Relaxed crystal structures

Fe2Co3Ga (P-62m), relaxed in r2SCAN:
{"group": "P-62m", "cell": {"a": 4.464, "c": 4.018}, "sites": [["Ga", "1a", 0, 0, 0], ["Fe", "2c", "1/3", "2/3", 0], ["Co", "3g", 0.3372, 0, 0.5]]}
